Relaxed structures from a DFT study of As on Si's site next to interstitial Si in Si (Fd-3m)

They can include metastable forms, forms that only their symmetry keeps from distorting, and reference structures, such as a clean host or a free molecule. Many lattices were held, and may come from another functional. Learned potentials proposed many of the starting structures, and made any amorphous part.

A supercell with the defect (1 As and 64 Si atoms, charge +1), relaxed in r2SCAN:
65
Lattice="10.8884 0 0 0 0 10.8885 0 -10.8885 0" pbc="T T T"
As 0.077 -1.216 0.122
Si 6.094 -10.198 0.682
Si 3.434 -7.458 0.687
Si 8.833 -7.467 0.67
Si 0.687 -4.79 0.671
Si 6.163 -4.707 0.654
Si 3.393 -2.03 0.683
Si 0.819 -10.02 0.862
Si 8.78 -2.095 0.856
Si 2.052 -6.124 2.043
Si 7.484 -6.098 2.024
Si 4.77 -3.388 2.019
Si 4.761 -8.835 2.053
Si 10.164 -8.794 2.075
Si 10.239 -3.478 2.108
Si 2.11 -0.654 2.119
Si 7.453 -0.614 2.081
Si 8.847 -10.192 3.431
Si 0.688 -7.488 3.406
Si 6.128 -7.462 3.384
Si 3.416 -4.755 3.39
Si 8.837 -4.805 3.439
Si 6.116 -2.054 3.407
Si 0.695 -2.047 3.42
Si 3.439 -10.191 3.458
Si 2.04 -8.846 4.776
Si 7.475 -8.822 4.753
Si 10.212 -6.171 4.766
Si 4.763 -6.121 4.753
Si 2.053 -3.415 4.761
Si 7.483 -3.41 4.758
Si 4.744 -0.695 4.766
Si 10.206 -0.692 4.761
Si 0.667 -10.218 6.118
Si 6.047 -10.174 6.053
Si 3.395 -7.477 6.119
Si 8.84 -7.506 6.138
Si 0.692 -4.82 6.08
Si 6.12 -4.768 6.119
Si 3.383 -2.061 6.141
Si 8.822 -2.035 6.114
Si 10.199 -3.463 7.395
Si 7.388 -0.634 7.372
Si 10.213 -8.869 7.489
Si 4.743 -8.836 7.474
Si 2.042 -6.137 7.48
Si 7.48 -6.136 7.474
Si 4.753 -3.419 7.477
Si 2.027 -0.663 7.49
Si 0.738 -2.194 8.742
Si 3.405 -10.212 8.849
Si 8.664 -10.12 8.758
Si 0.677 -7.497 8.84
Si 6.11 -7.482 8.839
Si 3.421 -4.802 8.842
Si 8.876 -4.801 8.806
Si 6.093 -2.01 8.792
Si 9.264 -1.378 9.325
Si 7.541 -3.345 10.093
Si 2.084 -8.808 10.185
Si 7.436 -8.813 10.234
Si 4.8 -6.107 10.198
Si 10.217 -6.139 10.195
Si 2.084 -3.45 10.208
Si 4.758 -0.684 10.203

A supercell with the defect (1 As and 64 Si atoms, charge +1), relaxed in HSE06:
65
Lattice="10.8884 0 0 0 0 10.8885 0 -10.8885 0" pbc="T T T"
As 0.077 -1.245 0.119
Si 6.092 -10.195 0.682
Si 3.427 -7.462 0.686
Si 8.832 -7.466 0.671
Si 0.686 -4.787 0.669
Si 6.157 -4.712 0.657
Si 3.393 -2.026 0.685
Si 0.811 -10.037 0.856
Si 8.769 -2.102 0.856
Si 2.051 -6.123 2.042
Si 7.486 -6.096 2.025
Si 4.77 -3.388 2.021
Si 4.76 -8.833 2.054
Si 10.163 -8.797 2.073
Si 10.239 -3.475 2.105
Si 2.111 -0.65 2.12
Si 7.452 -0.61 2.08
Si 8.846 -10.192 3.433
Si 0.688 -7.489 3.403
Si 6.128 -7.46 3.384
Si 3.415 -4.754 3.391
Si 8.841 -4.803 3.44
Si 6.119 -2.054 3.406
Si 0.694 -2.043 3.416
Si 3.44 -10.19 3.46
Si 2.04 -8.844 4.776
Si 7.474 -8.82 4.752
Si 10.211 -6.172 4.766
Si 4.764 -6.119 4.754
Si 2.05 -3.413 4.759
Si 7.487 -3.407 4.76
Si 4.747 -0.696 4.764
Si 10.206 -0.691 4.762
Si 0.665 -10.216 6.118
Si 6.044 -10.171 6.051
Si 3.393 -7.475 6.119
Si 8.84 -7.506 6.138
Si 0.69 -4.818 6.082
Si 6.121 -4.765 6.119
Si 3.384 -2.061 6.138
Si 8.822 -2.029 6.121
Si 10.198 -3.458 7.401
Si 7.386 -0.625 7.371
Si 10.21 -8.868 7.49
Si 4.742 -8.833 7.473
Si 2.041 -6.134 7.481
Si 7.482 -6.133 7.474
Si 4.755 -3.416 7.477
Si 2.034 -0.657 7.484
Si 0.762 -2.199 8.735
Si 3.407 -10.21 8.85
Si 8.667 -10.122 8.763
Si 0.677 -7.497 8.84
Si 6.112 -7.481 8.837
Si 3.426 -4.804 8.843
Si 8.875 -4.797 8.811
Si 6.097 -2.008 8.794
Si 9.267 -1.39 9.314
Si 7.528 -3.356 10.099
Si 2.078 -8.814 10.186
Si 7.436 -8.811 10.234
Si 4.799 -6.113 10.2
Si 10.217 -6.139 10.196
Si 2.092 -3.452 10.212
Si 4.76 -0.682 10.203

A supercell with the defect (1 As and 64 Si atoms, charge +1), relaxed in PBEsol:
65
Lattice="10.8884 0 0 0 0 10.8885 0 -10.8885 0" pbc="T T T"
As 0.102 -1.278 0.157
Si 6.086 -10.193 0.682
Si 3.43 -7.454 0.688
Si 8.829 -7.458 0.672
Si 0.686 -4.785 0.664
Si 6.162 -4.701 0.654
Si 3.387 -2.024 0.685
Si 0.804 -10.025 0.84
Si 8.761 -2.078 0.854
Si 2.048 -6.118 2.04
Si 7.483 -6.089 2.026
Si 4.767 -3.384 2.017
Si 4.757 -8.83 2.053
Si 10.156 -8.795 2.071
Si 10.236 -3.471 2.097
Si 2.103 -0.646 2.115
Si 7.44 -0.601 2.09
Si 8.848 -10.193 3.436
Si 0.689 -7.491 3.397
Si 6.13 -7.46 3.382
Si 3.416 -4.753 3.388
Si 8.841 -4.801 3.442
Si 6.116 -2.058 3.409
Si 0.695 -2.045 3.413
Si 3.44 -10.188 3.462
Si 2.039 -8.842 4.776
Si 7.477 -8.819 4.753
Si 10.213 -6.177 4.764
Si 4.765 -6.119 4.75
Si 2.053 -3.411 4.757
Si 7.488 -3.406 4.763
Si 4.744 -0.7 4.769
Si 10.207 -0.697 4.762
Si 0.667 -10.217 6.114
Si 6.046 -10.169 6.052
Si 3.395 -7.471 6.117
Si 8.841 -7.51 6.144
Si 0.694 -4.82 6.076
Si 6.121 -4.766 6.117
Si 3.38 -2.061 6.143
Si 8.82 -2.029 6.126
Si 10.199 -3.462 7.395
Si 7.395 -0.621 7.381
Si 10.212 -8.879 7.496
Si 4.742 -8.83 7.471
Si 2.044 -6.131 7.479
Si 7.482 -6.135 7.473
Si 4.755 -3.417 7.475
Si 2.03 -0.655 7.487
Si 0.743 -2.185 8.741
Si 3.412 -10.212 8.847
Si 8.687 -10.137 8.794
Si 0.681 -7.497 8.833
Si 6.115 -7.484 8.837
Si 3.427 -4.803 8.844
Si 8.881 -4.806 8.805
Si 6.097 -2.009 8.789
Si 9.236 -1.441 9.313
Si 7.539 -3.353 10.087
Si 2.087 -8.808 10.179
Si 7.438 -8.81 10.24
Si 4.805 -6.11 10.199
Si 10.222 -6.144 10.192
Si 2.088 -3.447 10.207
Si 4.76 -0.687 10.203

A supercell with the defect (1 As and 64 Si atoms, charge +1), relaxed in RPBE:
65
Lattice="10.8884 0 0 0 0 10.8885 0 -10.8885 0" pbc="T T T"
As 0.099 -1.268 0.147
Si 6.091 -10.194 0.681
Si 3.429 -7.457 0.686
Si 8.831 -7.461 0.672
Si 0.686 -4.785 0.666
Si 6.157 -4.709 0.658
Si 3.39 -2.026 0.684
Si 0.809 -10.02 0.846
Si 8.756 -2.093 0.85
Si 2.048 -6.12 2.041
Si 7.484 -6.093 2.027
Si 4.767 -3.386 2.02
Si 4.76 -8.83 2.052
Si 10.159 -8.794 2.074
Si 10.237 -3.47 2.1
Si 2.108 -0.646 2.115
Si 7.444 -0.608 2.085
Si 8.847 -10.194 3.433
Si 0.688 -7.487 3.401
Si 6.13 -7.46 3.383
Si 3.415 -4.754 3.389
Si 8.84 -4.8 3.441
Si 6.116 -2.055 3.408
Si 0.695 -2.042 3.415
Si 3.442 -10.185 3.459
Si 2.04 -8.842 4.775
Si 7.476 -8.821 4.753
Si 10.211 -6.173 4.766
Si 4.764 -6.119 4.752
Si 2.051 -3.411 4.758
Si 7.486 -3.406 4.762
Si 4.744 -0.697 4.768
Si 10.206 -0.694 4.763
Si 0.668 -10.215 6.115
Si 6.047 -10.169 6.054
Si 3.395 -7.473 6.118
Si 8.842 -7.51 6.141
Si 0.693 -4.818 6.079
Si 6.122 -4.766 6.118
Si 3.382 -2.06 6.141
Si 8.819 -2.029 6.123
Si 10.196 -3.46 7.398
Si 7.394 -0.623 7.382
Si 10.214 -8.874 7.494
Si 4.743 -8.831 7.474
Si 2.044 -6.131 7.479
Si 7.481 -6.137 7.472
Si 4.755 -3.416 7.475
Si 2.032 -0.655 7.485
Si 0.747 -2.187 8.737
Si 3.41 -10.211 8.848
Si 8.692 -10.135 8.786
Si 0.679 -7.493 8.835
Si 6.117 -7.485 8.839
Si 3.428 -4.803 8.843
Si 8.876 -4.804 8.807
Si 6.096 -2.008 8.792
Si 9.237 -1.438 9.306
Si 7.527 -3.361 10.094
Si 2.084 -8.807 10.179
Si 7.443 -8.815 10.237
Si 4.803 -6.112 10.2
Si 10.219 -6.141 10.195
Si 2.089 -3.449 10.206
Si 4.759 -0.685 10.204
